Relaxed point defects in Ca2LaTaO6 (P21)

Each is one defect in a periodic cell, named by the atoms that it adds and removes. Nearby atoms may have rearranged, and its site needn't be the most stable one. Unless it was free, the lattice is the bulk crystal's, which may come from another functional.

Ta in place of one La atom (Ca16La7O48Ta9, charge +3, atomic moments summing to 0.9 μB), loosely relaxed in r2SCAN:
80
Lattice="-11.3345 0 -0.0029 -5.6454 5.8894 8.1713 5.6454 5.8894 -8.1713" pbc="T T T"
O -0.207 6.884 -6.457
Ta -4.259 5.973 -6.352
Ta 1.385 5.879 -6.183
O -2.821 4.78 -5.533
O 3.184 4.962 -5.468
O -3.256 7.433 -5.42
O 2.655 7.381 -5.372
O 0.85 5.643 -4.226
O -5.604 5.855 -4.247
La -4.173 3.239 -4.078
La 1.404 3.201 -4.077
Ta -7.524 6.227 -4.082
La -1.493 6.17 -4.026
O -6.393 8.069 -3.964
O -0.879 8.584 -3.948
O -7.942 4.863 -2.792
O -8.493 7.499 -2.719
O -2.555 4.574 -2.613
O -8.709 1.928 -2.494
O -3.055 1.865 -2.498
O -3.055 7.765 -2.424
Ta -7.018 2.909 -1.974
Ta -1.438 2.958 -2.012
Ca -4.393 5.939 -2.012
Ta -1.394 8.831 -1.955
Ca -9.922 5.871 -1.895
Ta -7.084 8.749 -1.874
O 0.238 3.953 -1.786
O -0.472 1.245 -1.691
O -5.412 3.943 -1.687
O -5.502 9.844 -1.697
O 0.301 9.788 -1.705
O -0.495 7.12 -1.532
O -6.15 1.292 -1.427
O -6.117 7.227 -1.22
O -7.82 3.427 -0.278
Ca -10.025 2.678 -0.178
O -2.016 3.289 -0.202
O -7.882 9.244 -0.225
O -2.028 9.237 -0.163
Ca -4.244 2.736 -0.109
Ca -4.233 8.49 -0.092
Ca -1.327 11.545 -0.051
Ca -6.897 11.455 0.024
Ca -1.403 5.614 0.086
Ca -10.124 8.531 0.078
O -9.053 0.379 0.164
O -3.549 0.417 0.245
Ca -7.028 5.594 0.152
O -3.652 6.193 0.156
O -9.218 6.334 0.208
O -11.39 1.171 1.296
O -10.854 4.255 1.425
O -5.052 10.059 1.536
O -10.892 10.208 1.489
O -5.172 4.137 1.574
O -11.552 6.97 1.666
O -5.92 6.869 1.779
Ca -12.66 2.917 1.929
Ca -7.126 2.909 1.903
Ca -7.12 8.83 1.935
Ta -9.928 5.891 1.963
Ta -4.253 5.865 1.96
Ca -1.413 8.92 2.016
O -2.611 4.771 2.43
O -8.328 4.777 2.514
O -3.201 7.509 2.576
O -8.888 7.517 2.657
O -10.555 5.598 3.929
O -4.77 5.619 3.958
La -12.843 6.192 3.973
La -4.21 3.247 4.066
La -9.72 3.293 4.135
La -7.105 6.208 4.061
O -6.531 8.657 4.167
O -12.142 8.54 4.263
O -13.726 4.366 5.365
O -8.094 4.575 5.577
Ca -15.499 5.848 6.19
Ca -9.897 5.905 6.207

Ta in place of one La atom (Ca16La7O48Ta9, charge +1, atomic moments summing to 0.8 μB), loosely relaxed in r2SCAN:
80
Lattice="-11.3345 0 -0.0029 -5.6454 5.8894 8.1713 5.6454 5.8894 -8.1713" pbc="T T T"
O -0.21 6.876 -6.463
Ta -4.301 5.944 -6.306
Ta 1.424 5.874 -6.145
O -2.835 4.77 -5.528
O 3.119 4.909 -5.451
O -3.264 7.448 -5.441
O 2.627 7.389 -5.372
O -5.468 5.712 -4.314
O 0.784 5.63 -4.212
La 1.429 3.227 -4.082
La -4.197 3.257 -4.063
La -1.5 6.183 -4.059
Ta -7.319 6.253 -4.097
O -0.857 8.583 -3.952
O -6.396 8.231 -3.912
O -7.949 4.739 -2.812
O -8.517 7.533 -2.678
O -2.534 4.587 -2.604
O -8.716 1.913 -2.493
O -3.06 1.875 -2.494
O -3.059 7.763 -2.451
Ta -7.064 2.987 -2.011
Ta -1.44 2.961 -2.001
Ca -4.396 5.944 -2.02
Ta -7.056 8.749 -1.956
Ta -1.4 8.828 -1.967
Ca -9.889 5.86 -1.945
O -0.494 1.24 -1.663
O 0.238 3.942 -1.744
O -5.409 3.953 -1.684
O 0.287 9.789 -1.698
O -5.469 9.871 -1.706
O -6.156 1.314 -1.484
O -0.495 7.116 -1.544
O -6.072 7.262 -1.19
O -7.809 3.413 -0.263
O -2.042 3.284 -0.192
O -7.84 9.23 -0.24
O -2.047 9.225 -0.176
Ca -10.024 2.649 -0.133
Ca -4.285 2.686 -0.116
Ca -4.265 8.511 -0.096
Ca -10.056 8.537 0.028
Ca -6.911 11.465 -0.026
Ca -1.343 11.533 -0.026
Ca -7.033 5.615 0.136
Ca -1.391 5.602 0.078
O -9.081 0.361 0.194
O -3.564 0.393 0.241
O -3.634 6.208 0.168
O -9.232 6.306 0.191
O -11.392 1.19 1.289
O -10.908 10.192 1.412
O -5.169 4.143 1.546
O -10.863 4.247 1.458
O -11.553 6.964 1.643
O -5.049 10.044 1.559
O -5.923 6.864 1.782
Ca -7.113 2.908 1.916
Ca -7.111 8.847 1.925
Ca -12.684 2.907 1.973
Ta -9.932 5.901 1.962
Ta -4.253 5.861 1.967
Ca -1.416 8.914 2.008
O -8.318 4.795 2.491
O -2.618 4.773 2.467
O -8.894 7.532 2.635
O -3.203 7.496 2.599
O -10.546 5.62 3.928
O -4.793 5.61 3.964
La -12.845 6.205 4.035
La -4.173 3.226 4.097
La -9.789 3.281 4.129
La -7.118 6.211 4.056
O -12.123 8.519 4.233
O -6.527 8.65 4.181
O -13.761 4.448 5.448
O -8.083 4.583 5.573
Ca -15.52 5.852 6.213
Ca -9.898 5.91 6.203

Ca in place of one La atom (Ca41La19O120Ta20, charge -1), relaxed in r2SCAN:
200
Lattice="-11.3127 5.8894 8.1698 -11.3564 5.8894 -8.1756 -5.6454 -11.7788 8.1713" pbc="T T T"
O -14.596 7.544 -5.563
Ca -12.87 6.212 -4.151
La -9.852 3.28 -4.062
O -12.133 2.658 -3.942
O -6.481 2.707 -3.938
O -13.751 4.575 -2.664
O -13.799 -1.323 -2.626
O -14.364 1.865 -2.503
O -8.691 1.857 -2.507
Ca -15.596 0.005 -1.959
Ca -9.935 0.012 -1.959
Ta -12.756 2.983 -1.987
Ta -7.088 2.952 -1.965
Ca -15.546 5.888 -1.984
Ta -18.414 8.833 -1.969
O -11.086 3.946 -1.655
O -16.767 3.967 -1.651
O -17.494 1.259 -1.494
O -11.831 1.263 -1.504
O -6.16 1.263 -1.504
O -17.48 7.149 -1.516
O -13.445 -2.566 -0.189
O -19.099 3.327 -0.194
O -13.433 3.332 -0.193
O -7.77 3.318 -0.186
O -19.103 9.202 -0.192
Ca -9.985 -3.24 -0.057
Ca -15.646 2.648 -0.06
Ca -9.992 2.643 -0.059
Ca -21.32 8.534 -0.064
Ca -15.672 -3.268 -0.029
Ca -12.682 -0.289 0.045
Ca -18.334 5.594 0.041
Ca -18.347 -0.312 0.07
Ca -6.997 -0.293 0.071
Ca -1.346 -0.293 0.06
Ca -12.678 5.592 0.082
O -14.901 0.377 0.189
O -9.228 0.373 0.189
O -3.565 0.374 0.184
O -20.557 6.264 0.184
O -14.897 6.259 0.188
O -16.52 -1.681 1.514
O -10.844 -1.685 1.5
O -5.17 -1.682 1.511
O -16.505 4.204 1.503
O -10.844 4.203 1.507
O -22.181 10.105 1.462
O -17.184 -4.819 1.551
O -22.889 6.914 1.641
O -11.554 -4.868 1.653
O -17.226 1.021 1.651
O -11.56 1.014 1.652
O -5.892 1.013 1.658
O -17.228 6.904 1.651
Ta -15.615 -5.881 1.983
Ca -18.414 -2.972 1.99
Ca -12.748 -2.942 1.958
Ca -7.061 -2.94 1.963
Ta -15.585 0.001 1.968
Ta -9.914 0.001 1.966
Ta -4.212 0.013 1.986
Ca -12.742 2.945 1.955
Ca -7.067 2.942 1.958
Ca -18.408 2.951 1.954
Ta -21.249 5.898 1.962
Ta -15.582 5.895 1.966
Ca -18.407 8.841 1.956
O -13.98 -6.98 2.508
O -19.641 -1.088 2.497
O -13.975 -1.087 2.502
O -8.31 -1.095 2.507
O -2.634 -1.071 2.504
O -19.642 4.801 2.502
O -13.971 4.802 2.506
O -14.541 -4.262 2.639
O -8.868 -4.265 2.631
O -3.203 -4.262 2.622
O -20.211 1.63 2.622
O -14.542 1.627 2.627
O -8.876 1.623 2.625
O -20.211 7.516 2.625
O -14.54 7.515 2.626
O -16.229 -6.143 3.905
O -10.52 -6.133 3.94
O -4.848 -6.139 3.941
O -21.852 -0.242 3.934
O -16.186 -0.243 3.939
O -10.52 -0.248 3.939
O -4.863 -0.246 3.944
O -21.852 5.637 3.932
O -16.189 5.644 3.938
La -12.835 -5.575 4.062
La -7.153 -5.573 4.069
La -21.142 -2.634 4.117
La -15.516 -2.641 4.11
La -9.818 -2.631 4.109
La -4.127 -2.603 4.096
La -18.495 0.314 4.07
La -12.826 0.313 4.065
La -7.144 0.316 4.059
La -21.159 3.262 4.105
La -15.488 3.263 4.107
La -9.819 3.261 4.11
La -24.157 6.21 4.072
La -18.497 6.211 4.065
La -12.81 6.212 4.069
O -12.124 -3.189 4.235
O -6.446 -3.193 4.239
O -23.463 2.698 4.23
O -17.796 2.705 4.233
O -12.127 2.696 4.231
O -6.459 2.705 4.235
O -17.801 -3.24 4.256
O -19.43 -1.308 5.539
O -13.772 -1.32 5.545
O -8.099 -1.321 5.544
O -19.442 4.573 5.543
O -13.771 4.567 5.544
O -13.779 -7.201 5.555
O -8.104 -7.208 5.554
O -20.042 -3.995 5.729
O -14.342 -4.036 5.668
O -8.666 -4.034 5.671
O -25.671 1.85 5.659
O -20.007 1.861 5.672
O -14.336 1.855 5.665
O -8.671 1.854 5.671
Ta -7.064 -8.832 6.213
Ca -15.627 -5.871 6.174
Ca -9.906 -5.886 6.217
Ta -18.394 -2.977 6.193
Ta -12.734 -2.94 6.204
Ta -7.05 -2.94 6.204
Ca -21.235 0.002 6.214
Ca -15.573 0.003 6.212
Ca -9.901 0 6.213
Ta -24.071 2.947 6.207
Ta -12.729 2.947 6.206
Ta -18.397 2.955 6.206
Ca -15.572 5.897 6.212
O -11.086 -7.817 6.525
O -5.418 -7.822 6.531
O -22.428 -1.917 6.52
O -16.755 -1.917 6.504
O -11.087 -1.927 6.521
O -22.426 3.964 6.517
O -16.751 3.966 6.521
O -11.081 3.955 6.509
O -11.802 -4.625 6.675
O -23.137 1.263 6.67
O -17.466 1.27 6.666
O -11.803 1.257 6.666
O -17.444 -4.587 6.784
O -7.741 -8.471 7.994
O -13.419 -2.567 7.982
O -19.079 -2.542 7.981
O -19.079 3.326 7.985
O -13.407 3.317 7.985
Ca -9.963 -9.141 8.136
Ca -21.277 -3.244 8.083
Ca -15.649 -3.246 8.099
Ca -9.96 -3.24 8.115
Ca -15.626 2.656 8.127
Ca -12.674 -6.185 8.22
Ca -23.997 -0.3 8.232
Ca -18.321 -0.308 8.203
Ca -12.66 -0.295 8.229
O -14.896 -5.523 8.35
O -9.204 -5.509 8.362
O -26.185 0.375 8.366
O -20.538 0.384 8.361
O -14.876 0.377 8.358
O -10.827 -7.564 9.666
O -22.148 -1.684 9.667
O -16.481 -1.688 9.674
O -10.821 -1.679 9.667
O -11.539 -4.871 9.819
O -17.205 1.01 9.821
O -17.21 -4.879 9.861
Ta -15.557 -5.888 10.135
Ta -9.895 -5.888 10.138
Ca -18.387 -2.937 10.12
Ca -12.718 -2.94 10.127
Ta -21.225 0.003 10.136
Ta -15.557 0.003 10.138
Ca -12.709 2.974 10.147
O -13.95 -6.98 10.672
O -19.62 -1.089 10.684
O -13.949 -1.088 10.674
O -14.515 -4.268 10.793
O -16.152 -6.139 12.117
La -12.802 -5.576 12.24
La -21.132 -2.626 12.279
La -15.467 -2.631 12.277
O -17.776 -3.178 12.403
O -13.749 -7.212 13.717
O -19.987 -4.03 13.838
Ca -15.54 -5.891 14.402
O -17.454 -4.64 14.811
